Relaxed structures from a DFT study of interstitial C near the interface of SiO2 on the polar faces of 4H-SiC

They can include metastable forms and reference structures, such as a clean host or a free molecule. Learned potentials proposed many of the starting structures, and made any amorphous part.

A periodic cell (C92H8O63Si120, charge +2), relaxed in r2SCAN:
283
Lattice="11.0972 0 0 -0.4268 11.089 0 -0.8096 0.6209 25.9901" pbc="T T T"
C 4.102 4.571 0.488
C 4.965 1.63 0.631
C 7.992 1.052 0.716
C 1.911 2.38 0.748
C 0.948 5.273 0.674
C 6.169 6.878 0.67
C 8.304 9.032 0.682
C 10.877 0.11 0.752
C 10.028 3.045 0.768
C 7.06 3.897 0.754
C 9.219 6.07 0.784
C 0.233 8.296 0.812
C 5.355 9.852 0.782
C 2.355 10.583 0.758
C 3.293 7.928 0.945
Si 3.66 2.846 1.247
Si 2.721 5.581 1.189
Si 6.628 2.183 1.34
Si 5.768 5.124 1.287
Si 7.901 7.325 1.339
Si 7.1 10.348 1.28
Si 1.465 0.682 1.386
Si 0.602 3.544 1.381
Si 8.763 4.321 1.378
Si -0.203 6.587 1.433
Si 9.998 9.51 1.381
Si 4.074 11.064 1.376
Si 9.659 1.365 1.495
Si 5.121 8.172 1.465
Si 1.803 8.989 1.492
C 2.779 5.861 3.087
C 6.623 2.159 3.222
C 3.646 2.899 3.158
C 0.643 3.619 3.247
C 8.762 4.365 3.246
C 5.756 5.118 3.178
C 7.907 7.326 3.22
C 7.069 10.323 3.192
C 4.065 11.046 3.242
C 1.491 0.679 3.259
C 9.629 1.397 3.323
C -0.194 6.578 3.275
C 4.937 8.092 3.276
C 1.921 8.837 3.303
C 10.025 9.53 3.258
Si 5.34 3.39 3.847
Si 2.362 4.116 3.831
Si 4.492 6.34 3.833
Si 6.205 0.443 3.874
Si 3.208 1.184 3.875
Si 0.23 1.907 3.931
Si 8.325 2.643 3.893
Si 10.465 4.851 3.896
Si 7.469 5.6 3.857
Si 1.508 7.079 3.866
Si 9.61 7.812 3.897
Si 6.661 8.59 3.884
Si 3.644 9.336 3.91
Si 0.617 10.06 3.932
Si 8.755 10.766 3.914
C 5.337 3.389 5.736
C 2.366 4.137 5.725
C 7.465 5.606 5.739
C 4.475 6.35 5.721
C 1.519 7.079 5.744
C 6.195 0.427 5.755
C 3.206 1.181 5.763
C 0.224 1.909 5.793
C 8.32 2.642 5.764
C 10.465 4.859 5.763
C 9.61 7.816 5.768
C 6.625 8.577 5.755
C 3.635 9.316 5.777
C 0.639 10.045 5.797
C 8.749 10.766 5.782
Si 1.503 0.686 6.427
Si 9.601 1.408 6.4
Si 6.611 2.149 6.389
Si 3.639 2.902 6.397
Si 0.659 3.64 6.393
Si 8.749 4.369 6.382
Si 5.754 5.118 6.371
Si 2.786 5.852 6.396
Si -0.195 6.585 6.385
Si 7.894 7.331 6.383
Si 4.912 8.075 6.391
Si 1.929 8.808 6.41
Si 10.027 9.541 6.422
Si 7.042 10.294 6.419
Si 4.063 11.041 6.413
C 8.751 4.369 8.248
C 5.746 5.123 8.243
C -0.192 6.592 8.249
C 7.883 7.341 8.245
C 1.498 0.684 8.299
C 9.596 1.404 8.261
C 6.601 2.139 8.261
C 3.633 2.898 8.285
C 0.665 3.641 8.259
C 2.779 5.852 8.28
C 4.907 8.072 8.27
C 1.926 8.806 8.284
C 10.028 9.545 8.29
C 7.034 10.292 8.295
C 4.055 11.034 8.293
Si 9.182 6.123 8.842
Si 7.893 0.932 8.932
Si 1.929 2.415 8.939
Si 10.058 3.119 8.864
Si 7.012 3.869 8.851
Si 4.054 4.62 8.931
Si 1.072 5.358 8.925
Si 6.184 6.84 8.904
Si 3.207 7.575 8.931
Si 0.215 8.311 8.917
Si 8.314 9.056 8.921
Si 5.328 9.795 8.937
Si 2.35 10.535 8.93
Si -0.647 11.278 8.924
Si 4.903 1.665 8.954
C 10.066 3.107 10.717
C 6.999 3.86 10.695
C 9.177 6.129 10.683
C 7.892 0.935 10.832
C 1.923 2.422 10.835
C 4.053 4.621 10.829
C 1.067 5.354 10.825
C 6.181 6.839 10.792
C 3.207 7.578 10.827
C 0.207 8.305 10.797
C 8.31 9.055 10.805
C 5.323 9.793 10.831
C 2.34 10.535 10.808
C -0.655 11.286 10.806
C 4.895 1.662 10.873
Si 8.746 4.365 11.12
Si 1.486 0.687 11.422
Si 5.786 5.103 11.408
Si -0.244 6.571 11.414
Si 7.896 7.308 11.405
Si 1.909 8.809 11.432
Si 10.027 9.554 11.412
Si 9.6 1.438 11.469
Si 6.62 2.175 11.468
Si 3.615 2.913 11.513
Si 0.617 3.634 11.471
Si 2.778 5.854 11.471
Si 4.914 8.069 11.478
Si 7.034 10.29 11.453
Si 4.035 11.008 11.49
C 8.748 4.348 12.842
C 1.486 0.689 13.273
C 5.825 5.09 13.285
C -0.276 6.543 13.309
C 7.91 7.28 13.295
C 1.885 8.806 13.299
C 10.026 9.569 13.276
C 7.031 10.289 13.333
C 9.594 1.464 13.438
C 6.629 2.185 13.397
C 0.574 3.636 13.415
C 2.792 5.868 13.372
C 4.926 8.062 13.413
C 4.028 10.988 13.403
C 3.593 2.931 13.466
Si 7.646 5.448 13.818
Si 8.365 2.889 13.901
Si 10.205 4.803 13.869
Si 4.562 6.307 13.942
Si 1.429 7.084 13.91
Si 9.605 7.825 13.861
Si 0.627 10.056 13.897
Si 8.738 10.789 13.94
Si 6.176 0.432 13.971
Si 3.175 1.158 13.968
Si 0.234 1.886 14.003
Si 5.356 3.421 13.978
Si 6.667 8.536 13.969
Si 3.561 9.224 14.04
Si 2.254 4.202 14.054
C 8.73 4.418 15.166
H 1.26 7.162 15.354
O 9.542 7.96 15.49
O 0.681 10.229 15.541
O 6.052 0.412 15.584
O 2.972 1.045 15.597
O 5.507 3.628 15.61
O 4.789 6.169 15.572
O 6.984 8.575 15.6
O 8.736 10.534 15.572
O 0.435 1.676 15.663
O 1.991 4.475 15.67
O 3.316 8.941 15.651
Si 8.482 9.021 16.129
Si 1.544 0.566 16.221
H 8.711 4.461 16.252
Si 5.177 4.915 16.539
Si 6.217 0.737 17.142
H 10.403 1.727 17.12
Si 2.385 5.126 17.11
O 2.411 6.741 17.103
Si 3.041 8.241 17.104
O 7.445 1.776 17.29
O 3.869 4.571 17.427
O 4.885 1.453 17.74
O 6.266 5.271 17.674
O 8.722 8.962 17.698
O 1.666 0.446 17.821
O 4.492 8.18 17.794
O 6.059 10.399 17.88
O 10.002 1.514 17.975
O 2.042 9.103 18.045
O 1.488 4.567 18.34
Si 8.589 2.157 18.363
O 8.719 3.776 18.497
Si 5.542 9.055 18.629
O 8.933 6.477 18.698
Si 8.33 7.969 18.9
Si 1.446 10.332 18.908
O 6.722 8.019 19.006
Si 4.542 2.204 19.133
O 2.969 2.554 19.25
Si 5.865 5.03 19.266
O 5.456 3.477 19.436
Si 8.685 5.068 19.473
Si 1.87 3.655 19.634
O -0.004 10.048 19.557
H 4.822 5.931 19.749
O 8.106 1.486 19.762
O 4.836 9.537 19.995
O 7.218 5.21 20.145
O 0.507 2.971 20.196
O 8.937 8.621 20.235
O 2.459 10.633 20.17
O 4.937 1.146 20.288
O 9.786 4.858 20.64
Si 4.019 10.751 20.649
Si 10.005 9.726 20.694
O 2.462 4.558 20.888
Si 8.628 1.184 21.247
Si -0.541 3.584 21.279
O 9.218 11.012 21.271
O 0.986 6.586 21.569
O 9.484 2.478 21.74
O -0.309 8.993 21.91
Si 1.638 5.194 22.121
O 7.324 0.919 22.2
O 4.458 10.669 22.225
O 0.396 4.188 22.499
Si 0.106 7.577 22.486
Si 5.603 11.497 23.036
O 9.954 6.763 23.132
O 2.519 5.556 23.467
O 1.178 7.97 23.645
O 5.249 1.547 23.861
O 4.074 8.233 24.046
O 8.842 4.456 24.097
O 4.068 3.677 24.171
O 9.83 2.04 24.319
O 5.061 5.983 24.331
O 6.756 8.21 24.277
Si 2.516 8.504 24.252
O 8.722 10.392 24.316
O 6.146 10.596 24.267
O 0.022 11.177 24.341
O 2.639 1.546 24.372
Si 9.607 5.873 24.422
O 2.431 10.086 24.351
Si 3.659 5.152 24.557
Si 4.088 2.19 24.732
Si 5.375 7.512 24.765
Si 7.34 9.673 24.806
Si 1.517 11.289 24.897
Si 9.659 11.624 24.87
Si 8.83 3.111 25.025
O -0.062 5.685 25.246
O 7.489 2.116 25.311
O 8.609 6.779 25.335
H 1.022 3.004 25.642
H 6.283 4.499 25.649
H -0.553 8.916 25.705
H 4.525 10.426 25.681
C 2.272 7.743 25.977

A periodic cell (C92H8O63Si120, charge +2), relaxed in r2SCAN:
283
Lattice="11.0972 0 0 -0.4268 11.089 0 -0.8096 0.6209 25.9901" pbc="T T T"
C 4.054 4.641 0.502
C 3.144 7.652 0.615
C 10.836 0.152 0.745
C 7.945 1.081 0.74
C 0.934 5.337 0.708
C 6.133 6.891 0.689
C 8.229 9.09 0.678
C 2.302 10.622 0.689
C 1.868 2.424 0.76
C 9.981 3.089 0.776
C 7.017 3.941 0.791
C 9.156 6.125 0.787
C 0.148 8.333 0.772
C 5.28 9.835 0.784
C 4.835 1.756 0.921
Si 2.71 5.893 1.169
Si 5.719 5.174 1.313
Si 7.827 7.372 1.341
Si 4.851 8.088 1.338
Si 1.857 8.841 1.316
Si 7.009 10.356 1.299
Si 1.431 0.698 1.369
Si 3.485 3.065 1.378
Si 0.561 3.628 1.388
Si 8.74 4.384 1.397
Si -0.253 6.631 1.424
Si 9.95 9.542 1.362
Si 3.951 10.903 1.442
Si 9.636 1.401 1.494
Si 6.77 2.284 1.488
C 2.722 5.876 3.119
C 1.447 0.703 3.243
C 3.574 2.958 3.227
C 5.704 5.148 3.199
C 7.851 7.358 3.221
C 4.852 8.101 3.214
C 1.88 8.847 3.204
C 9.973 9.557 3.241
C 7.007 10.348 3.198
C 9.579 1.421 3.324
C 6.567 2.191 3.291
C 0.59 3.645 3.26
C 8.714 4.397 3.261
C -0.248 6.61 3.273
C 4.007 11.072 3.262
Si 4.42 6.373 3.84
Si 1.467 7.11 3.85
Si 6.569 8.598 3.85
Si 6.158 0.448 3.897
Si 3.14 1.216 3.889
Si 0.188 1.93 3.929
Si 8.31 2.679 3.928
Si 5.278 3.446 3.89
Si 2.29 4.183 3.871
Si 10.423 4.887 3.903
Si 7.418 5.637 3.867
Si 9.558 7.841 3.89
Si 3.573 9.313 3.888
Si 0.59 10.059 3.88
Si 8.708 10.782 3.909
C 7.422 5.626 5.747
C 4.432 6.37 5.731
C 1.473 7.105 5.738
C 6.57 8.593 5.737
C 6.149 0.444 5.764
C 3.163 1.201 5.768
C 0.183 1.926 5.793
C 8.281 2.661 5.784
C 5.292 3.412 5.762
C 2.315 4.161 5.755
C 10.423 4.88 5.77
C 9.565 7.837 5.764
C 3.586 9.331 5.762
C 0.602 10.059 5.766
C 8.705 10.783 5.778
Si 1.458 0.694 6.42
Si 9.565 1.418 6.406
Si 6.568 2.166 6.403
Si 3.589 2.924 6.412
Si 0.614 3.658 6.404
Si 8.711 4.396 6.393
Si 5.712 5.144 6.384
Si 2.74 5.879 6.403
Si -0.236 6.609 6.383
Si 7.849 7.356 6.377
Si 4.868 8.092 6.388
Si 1.883 8.825 6.402
Si 9.992 9.558 6.41
Si 7 10.301 6.414
Si 4.016 11.052 6.412
C -0.226 6.605 8.249
C 7.849 7.355 8.242
C 1.463 0.693 8.295
C 9.563 1.413 8.265
C 6.568 2.149 8.269
C 3.597 2.909 8.294
C 0.627 3.651 8.268
C 8.717 4.381 8.255
C 5.712 5.136 8.252
C 2.744 5.867 8.287
C 4.873 8.086 8.27
C 1.892 8.819 8.28
C 9.998 9.558 8.283
C 7.002 10.302 8.291
C 4.02 11.043 8.292
Si 9.15 6.137 8.843
Si 7.862 0.938 8.934
Si 1.894 2.423 8.943
Si 10.025 3.128 8.87
Si 6.98 3.881 8.856
Si 4.019 4.632 8.936
Si 1.038 5.369 8.928
Si 6.153 6.853 8.905
Si 3.175 7.588 8.933
Si 0.183 8.322 8.914
Si 8.285 9.066 8.918
Si 5.297 9.804 8.937
Si 2.316 10.544 8.928
Si -0.678 11.286 8.925
Si 4.869 1.674 8.957
C 10.042 3.11 10.723
C 6.976 3.863 10.698
C 9.154 6.134 10.685
C 7.871 0.936 10.834
C 1.897 2.425 10.838
C 4.029 4.625 10.834
C 1.043 5.359 10.829
C 6.159 6.843 10.792
C 3.185 7.582 10.829
C 0.183 8.31 10.795
C 8.288 9.059 10.803
C 5.302 9.797 10.831
C 2.317 10.538 10.806
C -0.677 11.289 10.808
C 4.872 1.665 10.872
Si 8.724 4.369 11.123
Si 1.464 0.688 11.423
Si 5.764 5.106 11.408
Si -0.265 6.575 11.416
Si 7.875 7.313 11.407
Si 1.886 8.812 11.429
Si 10.005 9.557 11.413
Si 9.579 1.44 11.473
Si 6.599 2.176 11.467
Si 3.592 2.915 11.515
Si 0.595 3.637 11.475
Si 2.756 5.858 11.475
Si 4.897 8.071 11.478
Si 7.014 10.291 11.455
Si 4.013 11.011 11.486
C 8.734 4.347 12.844
C 1.475 0.683 13.274
C 5.812 5.084 13.283
C -0.289 6.542 13.311
C 7.898 7.278 13.298
C 1.872 8.802 13.295
C 10.012 9.567 13.277
C 7.02 10.284 13.337
C 9.582 1.461 13.447
C 6.617 2.179 13.392
C 0.561 3.635 13.422
C 2.778 5.865 13.379
C 4.921 8.055 13.412
C 4.016 10.984 13.395
C 3.579 2.925 13.467
Si 7.632 5.446 13.819
Si 8.351 2.887 13.903
Si 10.191 4.802 13.872
Si 4.553 6.298 13.944
Si 1.416 7.081 13.915
Si 9.594 7.823 13.864
Si 0.616 10.05 13.896
Si 8.727 10.785 13.948
Si 6.164 0.426 13.965
Si 3.165 1.15 13.968
Si 0.228 1.88 14.004
Si 5.345 3.412 13.972
Si 6.662 8.533 13.982
Si 3.556 9.217 14.021
Si 2.245 4.196 14.059
C 8.714 4.418 15.167
H 1.252 7.159 15.362
O 9.544 7.954 15.493
O 0.675 10.211 15.541
O 6.039 0.397 15.576
O 2.975 1.02 15.6
O 5.515 3.602 15.602
O 4.793 6.138 15.572
O 6.996 8.569 15.613
O 3.329 8.915 15.625
O 8.735 10.528 15.58
O 0.456 1.665 15.66
O 2 4.45 15.681
Si 8.495 9.015 16.149
Si 1.55 0.538 16.227
H 8.694 4.462 16.252
Si 5.194 4.885 16.538
H 10.462 1.771 17.009
Si 6.248 0.709 17.13
Si 2.414 5.092 17.119
O 2.453 6.707 17.1
Si 3.135 8.183 17.069
O 7.475 1.754 17.253
O 3.895 4.528 17.434
O 6.29 5.222 17.672
O 4.63 8.08 17.663
O 8.774 8.954 17.716
O 4.92 1.416 17.753
O 6.118 10.366 17.849
O 1.253 11.475 17.827
O 10.069 1.543 17.865
O 2.21 9.082 18.039
Si 8.652 2.139 18.291
O 1.533 4.532 18.361
O 8.748 3.757 18.464
Si 5.612 8.988 18.549
O 8.988 6.453 18.679
Si 8.416 7.951 18.928
Si 1.518 10.259 18.889
O 6.805 8.014 19.03
Si 4.601 2.145 19.164
O 3.042 2.543 19.328
Si 5.914 4.97 19.267
Si 8.733 5.043 19.447
O 5.538 3.406 19.462
O 0.108 9.832 19.531
O 8.238 1.411 19.679
Si 1.918 3.64 19.668
H 4.858 5.852 19.757
O 4.779 9.423 19.849
O 7.271 5.184 20.129
O 0.566 2.927 20.214
O 2.477 10.611 20.176
O 4.997 1.036 20.278
O 9.054 8.537 20.287
O 9.838 4.817 20.607
Si 4.049 10.629 20.587
Si -0.933 9.615 20.733
O 2.452 4.581 20.923
Si 8.793 1.085 21.141
O 9.452 10.987 21.183
Si -0.506 3.548 21.268
O 9.528 2.421 21.706
O 1.056 6.654 21.758
O 7.503 0.642 22.032
O -0.171 9.007 22.035
O 4.581 10.431 22.128
Si 1.627 5.197 22.174
O 0.388 4.173 22.503
Si 0.19 7.614 22.726
Si 5.703 11.398 22.786
O 5.302 1.693 23.041
O 9.938 6.809 23.173
O 2.482 5.464 23.544
O 2.658 1.521 24.045
Si 4.143 2.138 23.986
O 4.147 3.706 24.102
O 8.75 4.515 24.104
O 1.104 7.891 24.052
O 9.684 2.083 24.321
O 5.068 5.993 24.335
O 3.887 8.159 24.256
O 6.591 8.359 24.264
O 2.353 10.103 24.306
O 8.649 10.448 24.322
O 6.083 10.82 24.263
O -0.032 11.327 24.305
Si 9.539 5.923 24.449
Si 3.67 5.168 24.585
Si 2.398 8.546 24.745
Si 5.287 7.54 24.808
Si 7.227 9.787 24.809
Si 1.488 11.344 24.8
Si 10.017 0.593 24.865
Si 8.731 3.18 25.037
O 7.337 2.23 25.338
O -0.153 5.688 25.281
O 8.5 6.825 25.33
H 1.023 3.102 25.653
H 6.242 4.5 25.69
H -0.69 8.896 25.667
H 4.423 10.457 25.682
C 4.437 1.986 25.797

A periodic cell (C92H8O63Si120, charge +2), relaxed in r2SCAN:
283
Lattice="11.0972 0 0 -0.4268 11.089 0 -0.8096 0.6209 25.9901" pbc="T T T"
C 4.07 4.649 0.481
C 4.937 1.65 0.579
C 3.186 7.64 0.595
C 8.002 1.074 0.746
C 1.892 2.392 0.736
C 7.05 3.894 0.747
C 0.977 5.317 0.706
C 6.195 6.852 0.657
C 8.297 9.016 0.714
C 5.298 9.778 0.655
C 2.324 10.563 0.728
C 10.855 0.118 0.751
C 10.026 3.068 0.774
C 9.196 6.079 0.802
C 0.201 8.291 0.781
Si 3.625 2.919 1.219
Si 2.759 5.858 1.16
Si 6.601 2.199 1.341
Si 5.75 5.121 1.277
Si 4.902 8.027 1.294
Si 1.91 8.821 1.336
Si 1.471 0.676 1.371
Si 0.621 3.596 1.377
Si 8.749 4.329 1.384
Si -0.212 6.59 1.432
Si 7.868 7.297 1.376
Si 10.035 9.504 1.387
Si 7.216 10.376 1.361
Si 4.008 11.088 1.351
Si 9.68 1.399 1.508
C 3.63 2.905 3.139
C 2.758 5.852 3.104
C 1.477 0.675 3.242
C 6.599 2.16 3.214
C 0.628 3.617 3.247
C 8.744 4.364 3.248
C 5.739 5.119 3.171
C 7.883 7.322 3.233
C 4.895 8.087 3.167
C 1.915 8.811 3.212
C 7.032 10.315 3.198
C 4.048 11.041 3.207
C 9.615 1.398 3.327
C -0.214 6.579 3.277
C 10.011 9.526 3.25
Si 5.313 3.398 3.839
Si 2.349 4.134 3.817
Si 4.455 6.345 3.81
Si 1.504 7.076 3.849
Si 6.595 8.557 3.844
Si 6.167 0.452 3.865
Si 3.189 1.19 3.85
Si 0.226 1.908 3.925
Si 8.307 2.644 3.891
Si 10.454 4.85 3.892
Si 7.445 5.593 3.859
Si 9.594 7.805 3.896
Si 3.613 9.309 3.851
Si 0.635 10.033 3.883
Si 8.759 10.765 3.912
C 6.175 0.422 5.74
C 3.193 1.176 5.743
C 5.319 3.386 5.729
C 2.351 4.13 5.72
C 7.448 5.599 5.738
C 4.462 6.351 5.707
C 1.5 7.077 5.735
C 6.594 8.569 5.725
C 3.617 9.308 5.737
C 0.209 1.902 5.788
C 8.302 2.636 5.76
C 10.449 4.853 5.761
C 9.591 7.811 5.764
C 0.629 10.034 5.765
C 8.729 10.758 5.773
Si 1.489 0.672 6.408
Si 9.586 1.404 6.393
Si 6.591 2.145 6.382
Si 3.619 2.897 6.387
Si 0.647 3.634 6.386
Si 8.735 4.365 6.379
Si 5.735 5.116 6.362
Si 2.769 5.848 6.381
Si -0.209 6.58 6.377
Si 7.871 7.329 6.37
Si 4.888 8.07 6.373
Si 1.915 8.8 6.39
Si 10.019 9.532 6.407
Si 7.018 10.281 6.401
Si 4.041 11.029 6.391
C 8.735 4.361 8.245
C 5.73 5.115 8.237
C -0.208 6.585 8.244
C 7.866 7.336 8.235
C 1.485 0.673 8.287
C 9.581 1.395 8.255
C 6.585 2.13 8.255
C 3.618 2.888 8.278
C 0.649 3.632 8.256
C 2.765 5.845 8.272
C 4.89 8.067 8.259
C 1.913 8.8 8.272
C 10.015 9.539 8.279
C 7.018 10.283 8.281
C 4.039 11.023 8.279
Si 6.996 3.861 8.844
Si 9.167 6.117 8.835
Si 7.878 0.921 8.923
Si 4.886 1.654 8.944
Si 1.914 2.404 8.931
Si 10.044 3.111 8.858
Si 4.037 4.611 8.923
Si 1.058 5.349 8.918
Si 6.167 6.833 8.896
Si 3.192 7.567 8.922
Si 0.203 8.303 8.908
Si 8.3 9.049 8.912
Si 5.312 9.786 8.928
Si 2.335 10.525 8.921
Si -0.659 11.27 8.916
C 10.052 3.096 10.715
C 6.985 3.849 10.691
C 9.163 6.12 10.679
C 7.879 0.922 10.828
C 1.909 2.41 10.831
C 4.039 4.61 10.825
C 1.054 5.344 10.822
C 6.167 6.829 10.788
C 3.194 7.567 10.823
C 0.195 8.297 10.793
C 8.296 9.046 10.801
C 5.311 9.783 10.828
C 2.328 10.525 10.804
C -0.666 11.276 10.802
C 4.881 1.65 10.867
Si 8.733 4.355 11.116
Si 1.473 0.676 11.42
Si 5.772 5.092 11.403
Si -0.256 6.561 11.409
Si 7.883 7.299 11.401
Si 1.898 8.799 11.428
Si 10.014 9.544 11.408
Si 9.588 1.426 11.464
Si 6.606 2.163 11.461
Si 3.602 2.901 11.508
Si 0.605 3.622 11.467
Si 2.766 5.843 11.466
Si 4.903 8.058 11.475
Si 7.02 10.28 11.454
Si 4.022 10.997 11.488
C 8.737 4.337 12.838
C 1.474 0.676 13.276
C 5.814 5.076 13.283
C -0.286 6.532 13.308
C 7.9 7.269 13.295
C 1.877 8.793 13.3
C 10.015 9.557 13.276
C 7.018 10.278 13.343
C 9.581 1.45 13.439
C 6.618 2.172 13.393
C 0.563 3.623 13.418
C 2.781 5.854 13.371
C 4.918 8.048 13.417
C 4.016 10.976 13.408
C 3.582 2.917 13.466
Si 7.635 5.436 13.815
Si 8.354 2.877 13.896
Si 10.194 4.791 13.867
Si 4.552 6.292 13.942
Si 1.419 7.07 13.909
Si 9.595 7.813 13.862
Si 0.617 10.042 13.896
Si 8.727 10.775 13.947
Si 6.163 0.425 13.979
Si 3.162 1.145 13.972
Si 0.22 1.872 14.007
Si 5.345 3.406 13.974
Si 6.66 8.523 13.978
Si 3.554 9.209 14.041
Si 2.245 4.189 14.053
C 8.718 4.404 15.164
H 1.257 7.144 15.356
O 9.538 7.946 15.494
O 0.675 10.209 15.543
O 6.027 0.437 15.598
O 2.955 1.035 15.606
O 5.501 3.603 15.61
O 4.781 6.144 15.575
O 6.984 8.56 15.613
O 8.731 10.518 15.581
O 0.413 1.654 15.672
O 1.991 4.458 15.673
O 3.325 8.92 15.658
Si 8.484 9.004 16.145
Si 1.527 0.547 16.224
H 8.699 4.445 16.25
Si 5.173 4.89 16.538
Si 2.389 5.101 17.114
O 2.425 6.718 17.115
Si 3.064 8.212 17.109
Si 6.194 0.715 17.164
H 10.363 1.672 17.178
O 7.402 1.77 17.351
O 3.87 4.537 17.434
O 6.262 5.244 17.678
O 8.747 8.943 17.717
O 4.859 1.378 17.83
O 4.523 8.142 17.796
O 1.213 11.503 17.829
O 6.08 10.367 17.861
O 9.96 1.462 18.033
O 2.076 9.084 18.056
O 1.491 4.54 18.345
Si 8.556 2.127 18.419
O 8.704 3.743 18.553
Si 5.574 9.026 18.62
O 8.943 6.454 18.713
Si 8.38 7.96 18.939
Si 1.453 10.303 18.91
O 6.768 8.029 19.053
Si 4.543 2.183 19.202
O 2.982 2.568 19.347
Si 5.861 5.008 19.269
O 5.487 3.444 19.456
Si 8.676 5.058 19.5
O 0.04 9.998 19.623
Si 1.864 3.677 19.675
H 4.801 5.892 19.742
O 8.073 1.446 19.828
O 4.854 9.53 19.975
O 0.506 2.977 20.232
O 7.204 5.215 20.157
O 2.476 10.633 20.159
O 9.028 8.564 20.285
O 4.94 1.139 20.395
Si 4.019 10.71 20.642
O 9.765 4.851 20.676
Si 10.076 9.677 20.787
O 2.406 4.641 20.902
Si 8.667 1.141 21.282
Si -0.544 3.591 21.312
O 9.241 10.97 21.308
O 1.013 6.707 21.734
O 9.491 2.454 21.761
O -0.239 9.056 22.069
Si 1.609 5.259 22.169
O 4.486 10.57 22.23
O 7.366 0.816 22.297
O 0.374 4.227 22.521
Si 0.176 7.66 22.731
Si 5.506 11.588 22.923
O 9.938 6.84 23.198
O 2.478 5.579 23.512
O 5.145 1.663 23.661
O 1.13 7.947 24.027
O 4.034 3.749 24.142
O 8.797 4.496 24.111
O 6.653 8.308 24.208
O 2.555 1.589 24.314
O 9.79 2.076 24.322
O 5.068 5.998 24.268
O 3.948 8.215 24.256
O 2.395 10.139 24.312
O 8.538 10.51 24.294
O -0.055 11.18 24.335
Si 9.568 5.918 24.457
O 5.873 10.62 24.507
Si 3.64 5.224 24.575
Si 3.982 2.268 24.655
Si 2.436 8.574 24.73
Si 5.318 7.508 24.78
Si 7.334 9.619 24.885
Si 1.461 11.312 24.872
Si 9.604 11.665 24.882
Si 8.809 3.156 25.043
O 7.466 2.109 25.327
O -0.119 5.698 25.275
O 8.519 6.816 25.34
H 5.382 0.965 25.478
H 0.99 3.031 25.632
H 6.267 4.507 25.642
C 5.059 11 25.56
H -0.626 8.864 25.675
